Relaxed structures from a DFT study of these cases:
- RuO4 adsorbed on a full inhibitor layer of butylamine (bound by BuNH2 → C4H10N* + ½ H2; 6.1 per nm²) on bare Cu(111)
- the reaction RuO4 → RuO3* + O* at a full inhibitor layer of butylamine (bound by BuNH2 → C4H10N* + ½ H2; 6.1 per nm²) on bare Cu(111)
- the reaction RuO4 → RuO4* (between the inhibitors) at a full inhibitor layer of butylamine (bound by BuNH2 → C4H10N* + ½ H2; 6.1 per nm²) on bare Cu(111)
- the reaction [C4H9N]H* + RuO4 → [C4H9N]ORuO2(OH)* at a full inhibitor layer of butylamine (bound by BuNH2 → C4H10N* + ½ H2; 6.1 per nm²) on bare Cu(111)
- RuO4 adsorbed on a full inhibitor layer of butylamine (bound by BuNH2 → C4H10N* + ½ H2; 6.1 per nm²), less one molecule per cell, on bare Cu(111)
- the reaction RuO4 → RuO3* + O* at a full inhibitor layer of butylamine (bound by BuNH2 → C4H10N* + ½ H2; 6.1 per nm²), less one molecule per cell, on bare Cu(111)

They can include metastable forms and reference structures, such as a clean host or a free molecule. Learned potentials proposed many of the starting structures, and made any amorphous part.

A slab (C36Cu108H90N9O4Ru), relaxed in r2SCAN+rVV10 with the first 54 atoms held:
248
Lattice="13.0813 0 0 -6.5407 11.3288 0 0 0 30" pbc="T T F"
Cu 2.907 0 6
Cu 7.267 0 6
Cu 11.628 0 6
Cu 0.727 1.259 6
Cu 5.087 1.259 6
Cu 9.448 1.259 6
Cu -1.454 2.518 6
Cu 2.907 2.518 6
Cu 7.267 2.518 6
Cu 0.727 3.776 6
Cu 5.087 3.776 6
Cu 9.448 3.776 6
Cu -1.454 5.035 6
Cu 2.907 5.035 6
Cu 7.267 5.035 6
Cu -3.634 6.294 6
Cu 0.727 6.294 6
Cu 5.087 6.294 6
Cu -1.454 7.553 6
Cu 2.907 7.553 6
Cu 7.267 7.553 6
Cu -3.634 8.811 6
Cu 0.727 8.811 6
Cu 5.087 8.811 6
Cu -5.814 10.07 6
Cu -1.453 10.07 6
Cu 2.907 10.07 6
Cu 1.454 0 8.056
Cu 5.814 0 8.056
Cu 10.174 0 8.056
Cu -0.727 1.259 8.056
Cu 3.634 1.259 8.056
Cu 7.994 1.259 8.056
Cu 1.454 2.518 8.056
Cu 5.814 2.518 8.056
Cu 10.174 2.518 8.056
Cu -0.727 3.776 8.056
Cu 3.634 3.776 8.056
Cu 7.994 3.776 8.056
Cu -2.907 5.035 8.056
Cu 1.454 5.035 8.056
Cu 5.814 5.035 8.056
Cu -0.727 6.294 8.056
Cu 3.634 6.294 8.056
Cu 7.994 6.294 8.056
Cu -2.907 7.553 8.056
Cu 1.454 7.553 8.056
Cu 5.814 7.553 8.056
Cu -5.087 8.811 8.056
Cu -0.727 8.811 8.056
Cu 3.634 8.811 8.056
Cu -2.907 10.07 8.056
Cu 1.454 10.07 8.056
Cu 5.814 10.07 8.056
Cu 4.331 0.018 10.119
Cu 8.694 0.018 10.118
Cu 13.053 0.018 10.121
Cu 2.167 1.235 10.077
Cu 6.527 1.236 10.075
Cu 10.889 1.236 10.078
Cu 0.031 2.502 10.121
Cu 4.39 2.502 10.119
Cu 8.752 2.502 10.119
Cu 2.152 3.794 10.12
Cu 6.513 3.795 10.119
Cu 10.874 3.793 10.119
Cu -0.012 5.012 10.077
Cu 4.348 5.012 10.076
Cu 8.709 5.012 10.076
Cu -2.149 6.277 10.119
Cu 2.211 6.278 10.118
Cu 6.572 6.278 10.119
Cu -0.027 7.57 10.118
Cu 4.333 7.57 10.119
Cu 8.694 7.571 10.12
Cu -2.193 8.788 10.077
Cu 2.169 8.789 10.075
Cu 6.529 8.788 10.077
Cu -4.33 10.054 10.121
Cu 0.029 10.055 10.117
Cu 4.392 10.055 10.12
Cu 2.901 2.505 11.999
Cu 7.262 2.507 11.997
Cu 11.623 2.507 12
Cu 0.723 6.283 11.998
Cu 5.083 6.282 11.998
Cu 9.444 6.284 11.998
Cu -1.46 10.06 11.998
Cu 2.904 10.06 11.997
Cu 7.262 10.059 12
Cu 2.922 0.015 12.241
Cu 7.287 0.017 12.23
Cu 11.645 0.016 12.242
Cu 0.731 1.281 12.239
Cu 5.091 1.277 12.235
Cu 9.454 1.282 12.236
Cu 0.744 3.792 12.241
Cu 5.105 3.789 12.234
Cu 9.467 3.792 12.234
Cu -1.447 5.056 12.239
Cu 2.912 5.056 12.237
Cu 7.273 5.057 12.237
Cu -1.432 7.568 12.233
Cu 2.925 7.565 12.233
Cu 7.287 7.568 12.237
Cu -3.627 8.833 12.241
Cu 0.733 8.838 12.229
Cu 5.093 8.832 12.235
N 1.784 0.579 13.771
N 6.152 0.575 13.76
N 10.506 0.582 13.771
N 3.968 4.349 13.764
N -0.394 4.353 13.773
N 8.334 4.356 13.765
N -2.561 8.133 13.765
N 1.787 8.135 13.757
N 6.148 8.13 13.766
H -0.856 3.545 14.176
H 3.501 3.543 14.167
H 7.873 3.548 14.169
H -3.019 7.321 14.165
H 1.307 7.337 14.161
H 5.684 7.322 14.167
H -5.225 11.102 14.172
H -0.839 11.092 14.169
H 3.494 11.105 14.17
H 3.348 1.537 14.835
H 7.724 1.522 14.826
H 1.805 2.409 14.846
H 6.196 2.421 14.8
H 10.532 2.413 14.843
H 1.165 5.315 14.842
H 5.548 5.279 14.832
H 9.909 5.299 14.829
H -0.374 6.192 14.83
H 4.023 6.182 14.829
H 8.376 6.19 14.831
H 3.357 9.108 14.797
H 7.707 9.094 14.832
H -2.501 9.967 14.828
H 6.16 9.961 14.837
C 2.257 1.406 14.9
C 6.629 1.411 14.879
C 10.974 1.406 14.903
H 12.068 1.528 14.85
C 0.073 5.188 14.898
C 4.453 5.17 14.891
C 8.815 5.181 14.891
C -2.081 8.951 14.898
H -0.984 9.049 14.855
C 2.269 8.958 14.884
C 6.615 8.959 14.894
H 1.799 9.954 14.854
H 5.157 0.674 16.244
C 1.905 0.765 16.233
C 6.247 0.803 16.217
C 10.602 0.769 16.233
C 4.079 4.543 16.223
C 8.45 4.549 16.224
C -0.294 4.565 16.236
H 2.412 7.289 16.209
H -3.579 8.221 16.233
C -2.485 8.327 16.222
C 1.956 8.289 16.211
C 6.26 8.319 16.225
H 0.817 0.615 16.272
H 9.512 0.634 16.262
H 4.482 3.522 16.252
H 8.879 3.539 16.259
H 0.153 3.562 16.289
H -1.381 4.414 16.264
H 2.986 4.44 16.267
H 7.36 4.416 16.257
H -2.083 7.305 16.261
H 6.712 7.318 16.262
H 0.871 8.128 16.273
H 5.173 8.163 16.256
H -4.189 11.09 16.265
H 0.133 11.12 16.277
H 4.493 11.088 16.266
C 6.693 1.611 17.427
H -0.944 1.685 17.43
H 3.436 1.715 17.407
H 7.782 1.735 17.401
H 1.905 2.558 17.42
H 6.275 2.622 17.364
H 10.625 2.562 17.422
C 4.564 5.317 17.441
C 8.903 5.338 17.444
C 0.139 5.381 17.447
H 5.655 5.415 17.398
H -3.091 5.473 17.407
H 1.223 5.542 17.408
H 4.173 6.339 17.401
H 8.48 6.348 17.402
H -0.31 6.379 17.391
C 2.422 9.054 17.441
C 6.693 9.118 17.446
H 3.499 9.242 17.369
H -5.306 9.284 17.407
H -2.42 10.12 17.41
H 6.239 10.115 17.409
C 2.352 1.558 17.453
C 11.049 1.551 17.461
C -2.042 9.093 17.462
H -0.948 9.178 17.473
H 1.947 10.042 17.462
C 6.279 0.957 18.736
H -3.607 8.32 18.75
C 2.11 8.31 18.732
H 9.565 0.757 18.843
C 1.992 0.876 18.766
H 5.194 0.856 18.808
C 10.65 0.876 18.767
H 4.569 3.653 18.838
H 8.952 3.675 18.84
H -1.315 4.586 18.849
H 3.071 4.583 18.835
H 7.43 4.56 18.837
C -0.234 4.73 18.771
C 4.158 4.663 18.755
C 8.515 4.673 18.757
H 2.6 7.332 18.753
H 6.788 7.448 18.831
H 1.037 8.135 18.836
H 5.243 8.299 18.841
C -2.519 8.435 18.75
C 6.325 8.436 18.757
H -4.081 11.219 18.843
H 4.549 11.206 18.846
H 0.166 11.285 18.825
H 0.91 0.736 18.853
H 0.234 3.746 18.874
H -2.082 7.44 18.872
H 2.323 1.462 19.625
H 6.617 1.527 19.603
H 10.98 1.452 19.632
H 4.512 5.238 19.612
H 0.079 5.344 19.617
H 8.853 5.258 19.614
H 2.435 8.873 19.607
H -2.247 9.026 19.625
H 6.654 9.022 19.617
O 1.36 10.558 21.117
O -0.125 8.216 21.152
O -1.411 10.666 21.209
Ru -0.037 9.811 21.742
O 0.019 9.803 23.435

A slab (C36Cu108H90N9O4Ru), relaxed in r2SCAN+rVV10 with the first 54 atoms held:
248
Lattice="13.0813 0 0 -6.5407 11.3288 0 0 0 30" pbc="T T F"
Cu 2.907 0 6
Cu 7.267 0 6
Cu 11.628 0 6
Cu 0.727 1.259 6
Cu 5.087 1.259 6
Cu 9.448 1.259 6
Cu -1.454 2.518 6
Cu 2.907 2.518 6
Cu 7.267 2.518 6
Cu 0.727 3.776 6
Cu 5.087 3.776 6
Cu 9.448 3.776 6
Cu -1.454 5.035 6
Cu 2.907 5.035 6
Cu 7.267 5.035 6
Cu -3.634 6.294 6
Cu 0.727 6.294 6
Cu 5.087 6.294 6
Cu -1.454 7.553 6
Cu 2.907 7.553 6
Cu 7.267 7.553 6
Cu -3.634 8.811 6
Cu 0.727 8.811 6
Cu 5.087 8.811 6
Cu -5.814 10.07 6
Cu -1.453 10.07 6
Cu 2.907 10.07 6
Cu 1.454 0 8.056
Cu 5.814 0 8.056
Cu 10.174 0 8.056
Cu -0.727 1.259 8.056
Cu 3.634 1.259 8.056
Cu 7.994 1.259 8.056
Cu 1.454 2.518 8.056
Cu 5.814 2.518 8.056
Cu 10.174 2.518 8.056
Cu -0.727 3.776 8.056
Cu 3.634 3.776 8.056
Cu 7.994 3.776 8.056
Cu -2.907 5.035 8.056
Cu 1.454 5.035 8.056
Cu 5.814 5.035 8.056
Cu -0.727 6.294 8.056
Cu 3.634 6.294 8.056
Cu 7.994 6.294 8.056
Cu -2.907 7.553 8.056
Cu 1.454 7.553 8.056
Cu 5.814 7.553 8.056
Cu -5.087 8.811 8.056
Cu -0.727 8.811 8.056
Cu 3.634 8.811 8.056
Cu -2.907 10.07 8.056
Cu 1.454 10.07 8.056
Cu 5.814 10.07 8.056
Cu 4.331 0.019 10.119
Cu 8.694 0.019 10.118
Cu 13.053 0.02 10.121
Cu 2.167 1.236 10.075
Cu 6.528 1.237 10.073
Cu 10.889 1.237 10.075
Cu 0.031 2.503 10.121
Cu 4.39 2.503 10.118
Cu 8.752 2.503 10.118
Cu 2.151 3.796 10.12
Cu 6.513 3.796 10.119
Cu 10.874 3.795 10.119
Cu -0.013 5.012 10.075
Cu 4.347 5.013 10.074
Cu 8.709 5.013 10.074
Cu -2.149 6.279 10.119
Cu 2.211 6.279 10.119
Cu 6.572 6.279 10.119
Cu -0.027 7.571 10.118
Cu 4.333 7.572 10.119
Cu 8.693 7.572 10.12
Cu -2.193 8.789 10.074
Cu 2.168 8.789 10.073
Cu 6.528 8.789 10.074
Cu -4.33 10.055 10.12
Cu 0.03 10.056 10.117
Cu 4.392 10.056 10.12
Cu 2.898 2.504 11.996
Cu 7.26 2.506 11.994
Cu 11.621 2.505 11.997
Cu 0.72 6.28 11.995
Cu 5.079 6.28 11.995
Cu 9.441 6.282 11.996
Cu -1.462 10.058 11.995
Cu 2.901 10.057 11.995
Cu 7.259 10.057 11.996
Cu 2.92 0.012 12.24
Cu 7.285 0.014 12.232
Cu 11.642 0.012 12.244
Cu 0.729 1.278 12.242
Cu 5.089 1.277 12.235
Cu 9.452 1.28 12.237
Cu 0.741 3.789 12.244
Cu 5.102 3.788 12.235
Cu 9.464 3.79 12.237
Cu -1.449 5.054 12.239
Cu 2.91 5.053 12.24
Cu 7.271 5.055 12.238
Cu -1.435 7.566 12.234
Cu 2.921 7.562 12.237
Cu 7.284 7.565 12.238
Cu -3.63 8.831 12.24
Cu 0.731 8.835 12.23
Cu 5.09 8.829 12.238
N 1.783 0.574 13.771
N 6.15 0.578 13.759
N 10.503 0.581 13.771
N 3.966 4.345 13.767
N -0.397 4.354 13.773
N 8.331 4.358 13.767
N -2.564 8.134 13.765
N 1.783 8.133 13.759
N 6.145 8.124 13.766
H -0.865 3.549 14.177
H 3.504 3.535 14.167
H 7.867 3.552 14.172
H -3.024 7.324 14.168
H 1.302 7.337 14.165
H 5.683 7.315 14.167
H -5.223 11.095 14.172
H -0.847 11.098 14.169
H 3.487 11.108 14.171
H 3.356 1.515 14.839
H 7.722 1.532 14.817
H 12.067 1.536 14.84
H 1.822 2.405 14.842
H 6.188 2.421 14.806
H 10.526 2.413 14.843
H 1.163 5.323 14.834
H 5.547 5.267 14.841
H 9.906 5.307 14.825
H -0.383 6.192 14.834
H 4.027 6.18 14.827
H 8.371 6.194 14.829
H -0.987 9.058 14.848
H 3.353 9.107 14.798
H 7.71 9.075 14.837
H -2.507 9.972 14.822
H 1.798 9.958 14.846
H 6.173 9.959 14.831
C 2.262 1.397 14.899
C 6.628 1.414 14.877
C 10.974 1.408 14.9
C 0.071 5.19 14.897
C 4.451 5.165 14.893
C 8.813 5.187 14.889
C -2.084 8.958 14.893
C 2.264 8.961 14.883
C 6.617 8.952 14.893
C 1.898 0.763 16.233
C 6.262 0.799 16.216
C 10.613 0.769 16.232
C 4.066 4.545 16.227
C -0.283 4.563 16.236
C 8.454 4.557 16.225
H 2.402 7.304 16.226
H -3.574 8.226 16.238
C -2.481 8.338 16.222
C 1.947 8.304 16.215
C 6.249 8.321 16.226
H 0.808 0.638 16.273
H 9.524 0.625 16.266
H 5.172 0.663 16.252
H 4.463 3.522 16.261
H 8.886 3.548 16.262
H 0.173 3.565 16.287
H -1.37 4.402 16.269
H 2.972 4.449 16.265
H 7.364 4.422 16.263
H -2.073 7.319 16.265
H 6.684 7.313 16.266
H 0.862 8.145 16.275
H 5.16 8.184 16.257
H -4.218 11.079 16.263
H 0.154 11.118 16.269
H 4.512 11.092 16.264
C 6.713 1.604 17.426
H -0.936 1.7 17.423
H 3.453 1.676 17.405
H 7.8 1.742 17.387
H 1.943 2.556 17.422
H 6.283 2.612 17.374
H 10.626 2.564 17.418
C 4.552 5.319 17.445
C 0.145 5.384 17.446
H 5.643 5.412 17.405
C 8.91 5.35 17.442
H -3.085 5.488 17.4
H 1.228 5.552 17.408
H 4.165 6.343 17.403
H -0.311 6.379 17.391
H 8.483 6.359 17.4
C 2.409 9.084 17.438
C 6.697 9.116 17.445
H -5.298 9.26 17.406
H 3.488 9.266 17.368
H -2.427 10.138 17.4
H 1.939 10.074 17.438
H 6.262 10.121 17.404
C 2.366 1.545 17.453
C 11.058 1.557 17.457
C -2.038 9.114 17.455
H -0.945 9.211 17.457
C 6.325 0.94 18.738
C 2.088 8.365 18.74
H 5.242 0.824 18.824
H 9.585 0.756 18.846
C 1.991 0.871 18.766
C 10.668 0.882 18.765
H 4.545 3.656 18.843
H 8.971 3.689 18.841
H -1.304 4.577 18.848
H 3.051 4.594 18.837
H 7.445 4.569 18.843
C -0.224 4.73 18.771
C 4.14 4.668 18.759
C 8.529 4.686 18.758
H 2.574 7.386 18.783
H 6.761 7.449 18.836
H 1.014 8.199 18.847
H -3.585 8.337 18.764
H 5.233 8.329 18.844
C 6.317 8.446 18.759
C -2.498 8.459 18.751
H -4.106 11.204 18.841
H 4.576 11.216 18.845
H 0.226 11.272 18.818
H 0.907 0.758 18.856
H 0.254 3.751 18.876
H -2.052 7.468 18.873
H 2.339 1.448 19.625
H 6.667 1.512 19.603
H 10.998 1.463 19.628
H 4.494 5.242 19.616
H 0.083 5.348 19.617
H 8.869 5.274 19.613
H 2.413 8.944 19.606
H 6.657 9.029 19.616
H -2.219 9.057 19.619
O -0.12 8.229 21.152
O 1.372 10.567 21.171
O -1.399 10.681 21.221
Ru -0.036 9.816 21.765
O -0.006 9.783 23.458

A slab (C36Cu108H90N9O4Ru), relaxed in r2SCAN+rVV10 with the first 54 atoms held:
248
Lattice="13.0813 0 0 -6.5407 11.3288 0 0 0 30" pbc="T T F"
Cu 2.907 0 6
Cu 7.267 0 6
Cu 11.628 0 6
Cu 0.727 1.259 6
Cu 5.087 1.259 6
Cu 9.448 1.259 6
Cu -1.454 2.518 6
Cu 2.907 2.518 6
Cu 7.267 2.518 6
Cu 0.727 3.776 6
Cu 5.087 3.776 6
Cu 9.448 3.776 6
Cu -1.454 5.035 6
Cu 2.907 5.035 6
Cu 7.267 5.035 6
Cu -3.634 6.294 6
Cu 0.727 6.294 6
Cu 5.087 6.294 6
Cu -1.454 7.553 6
Cu 2.907 7.553 6
Cu 7.267 7.553 6
Cu -3.634 8.811 6
Cu 0.727 8.811 6
Cu 5.087 8.811 6
Cu -5.814 10.07 6
Cu -1.453 10.07 6
Cu 2.907 10.07 6
Cu 1.454 0 8.056
Cu 5.814 0 8.056
Cu 10.174 0 8.056
Cu -0.727 1.259 8.056
Cu 3.634 1.259 8.056
Cu 7.994 1.259 8.056
Cu 1.454 2.518 8.056
Cu 5.814 2.518 8.056
Cu 10.174 2.518 8.056
Cu -0.727 3.776 8.056
Cu 3.634 3.776 8.056
Cu 7.994 3.776 8.056
Cu -2.907 5.035 8.056
Cu 1.454 5.035 8.056
Cu 5.814 5.035 8.056
Cu -0.727 6.294 8.056
Cu 3.634 6.294 8.056
Cu 7.994 6.294 8.056
Cu -2.907 7.553 8.056
Cu 1.454 7.553 8.056
Cu 5.814 7.553 8.056
Cu -5.087 8.811 8.056
Cu -0.727 8.811 8.056
Cu 3.634 8.811 8.056
Cu -2.907 10.07 8.056
Cu 1.454 10.07 8.056
Cu 5.814 10.07 8.056
Cu -2.159 3.765 10.019
Cu 4.349 0.015 10.101
Cu 8.692 0.025 10.14
Cu 13.06 0.016 10.095
Cu 2.175 1.233 10.069
Cu 6.538 1.256 10.109
Cu 10.878 1.257 10.131
Cu 4.406 2.511 10.106
Cu 8.706 2.47 10.055
Cu 2.169 3.784 10.083
Cu -0.006 5.021 10.101
Cu 4.346 5.021 10.074
Cu 8.695 5.036 10.085
Cu -2.201 6.319 10.094
Cu 4.312 7.566 10.127
Cu -2.187 8.792 10.071
Cu 2.161 8.783 10.076
Cu 6.517 8.784 10.078
Cu -4.33 10.057 10.102
Cu 0.029 10.05 10.119
Cu 4.379 10.054 10.097
Cu 0.04 2.493 10.158
Cu 6.529 3.808 10.185
Cu 2.17 6.279 10.169
Cu 6.571 6.277 10.151
Cu -0.01 7.524 10.178
Cu 8.69 7.571 10.16
Cu 9.479 3.699 11.91
Cu 2.936 2.494 11.977
Cu -1.564 5.107 12.037
Cu 5.058 6.295 12.013
Cu -1.466 10.055 12.004
Cu 2.881 10.062 11.991
Cu 7.275 10.055 11.983
Cu -1.363 2.486 12.106
Cu 7.262 2.546 12.102
Cu 9.334 6.29 12.109
Cu 2.96 0.03 12.186
Cu 5.108 1.283 12.205
Cu 0.825 3.728 12.228
Cu 2.947 5.039 12.184
Cu 0.659 6.191 12.214
Cu -1.441 7.613 12.222
Cu 0.729 8.837 12.217
Cu 5.048 8.835 12.208
Cu -3.645 8.866 12.233
Cu 5.157 11.323 12.156
Cu 7.261 0.005 12.263
Cu 0.781 1.235 12.267
Cu 5.103 3.79 12.251
Cu 2.877 7.567 12.27
Cu 7.223 7.601 12.263
Cu 9.482 1.161 12.445
Cu 7.206 5.093 12.512
O -2.016 3.713 13.407
O 8.647 2.706 13.491
N -2.498 8.367 13.748
N 10.681 0.235 13.791
N 1.898 0.537 13.768
N 6.08 0.569 13.774
N 3.931 4.306 13.756
N 0.457 4.936 13.763
N 1.701 8.148 13.79
N 6.056 8.224 13.778
H -0.526 4.693 13.892
O -3.301 5.836 13.902
H -2.871 7.477 14.095
H 3.798 10.657 14.097
H -0.945 11.079 14.122
H 3.422 3.524 14.153
H 1.152 7.377 14.159
H 5.627 7.414 14.208
H -4.955 10.992 14.172
Ru 9.437 4.125 14.5
H 6.626 10.09 14.505
N 7.546 4.801 14.636
H 5.167 5.737 14.602
H 3.453 1.511 14.844
H 11.431 1.942 14.754
H 1.911 2.389 14.764
H 6.938 4.008 14.843
C 4.22 5.249 14.843
H 1.763 10.006 14.819
C 2.358 1.391 14.874
H 7.432 1.707 14.93
H 5.785 2.331 14.909
H 3.462 6.044 14.893
C 2.138 8.978 14.93
H 3.236 9.031 14.936
C -2.057 9.135 14.915
C 6.617 9.05 14.853
H -0.97 9.308 14.874
H -2.543 10.123 14.926
C 11.222 0.895 14.983
C 6.382 1.407 14.952
C 0.996 5.002 15.124
H 7.662 8.764 15.053
H 12.189 0.44 15.244
H 1.85 4.329 15.24
H 1.385 5.998 15.346
H 8.294 6.508 15.524
H 6.558 6.383 15.635
C 7.48 5.803 15.711
H -0.998 5.152 15.909
H 9.422 1.414 16.038
H -0.276 3.575 16.116
O 9.909 3.755 16.082
H 4.959 9.641 16.105
H 0.857 0.726 16.23
C 1.949 0.816 16.219
C 10.305 0.789 16.19
H 3.563 3.771 16.245
C -0.058 4.65 16.166
C 4.319 4.561 16.201
H -1.881 7.427 16.204
H 0.594 8.27 16.247
C -2.377 8.408 16.218
C 5.822 8.971 16.157
H 5.026 0.428 16.301
C 6.09 0.689 16.255
H 5.282 4.049 16.288
H 5.408 7.96 16.255
H -3.454 8.203 16.251
C 1.685 8.401 16.264
H -4.192 11.125 16.301
H 0.1 11.069 16.261
H 3.405 11.089 16.28
H 2.112 7.4 16.362
H 7.875 4.155 17.057
C 7.585 5.207 17.127
H 11.521 2.152 17.297
H 1.961 2.641 17.339
H 3.135 5.976 17.285
C 2.39 1.636 17.422
H 3.479 1.763 17.404
H 7.537 1.761 17.414
C 4.108 5.489 17.39
H 4.848 6.296 17.371
H 7.579 8.704 17.353
C 6.653 9.288 17.394
H -0.897 9.43 17.392
H 1.669 10.211 17.438
H 6.962 10.333 17.367
C 11.03 1.19 17.468
C 6.474 1.511 17.478
H 5.938 2.465 17.452
H 9.564 5.916 17.535
C -1.961 9.184 17.462
C 2.097 9.205 17.49
H 3.183 9.338 17.478
H -2.483 10.146 17.478
C 0.345 5.055 17.579
H 6.609 5.227 17.613
H 0.39 6.149 17.628
H 11.826 0.462 17.664
H 1.362 4.706 17.794
C 8.584 5.923 18.022
H 8.291 6.972 18.117
H -1.644 4.761 18.394
H 9.388 2.096 18.538
C -0.606 4.533 18.648
C 1.968 1.016 18.748
C 10.124 1.302 18.684
H -0.527 3.448 18.745
C 4.164 4.767 18.731
C 5.93 9.009 18.704
C 6.186 0.815 18.802
H 0.879 0.938 18.815
H 3.397 3.991 18.789
H -1.757 7.461 18.771
H 5.634 7.959 18.778
C -2.222 8.452 18.77
C 1.695 8.536 18.798
H 5.024 9.614 18.796
H 2.378 0.008 18.861
H 9.577 0.371 18.864
H 5.119 0.602 18.913
H 5.13 4.279 18.884
H 2.166 7.554 18.895
H -3.29 8.311 18.941
H 0.614 8.39 18.856
H 0.179 11.193 18.877
H 9.003 4.254 19.336
C 8.679 5.296 19.404
H 6.493 1.434 19.647
H 10.69 1.537 19.589
H 2.312 1.613 19.595
H -0.389 4.97 19.626
H 4.004 5.457 19.562
H -1.821 9.012 19.618
H 6.565 9.237 19.563
H 1.997 9.136 19.659
H 7.709 5.311 19.909
H 9.394 5.825 20.038
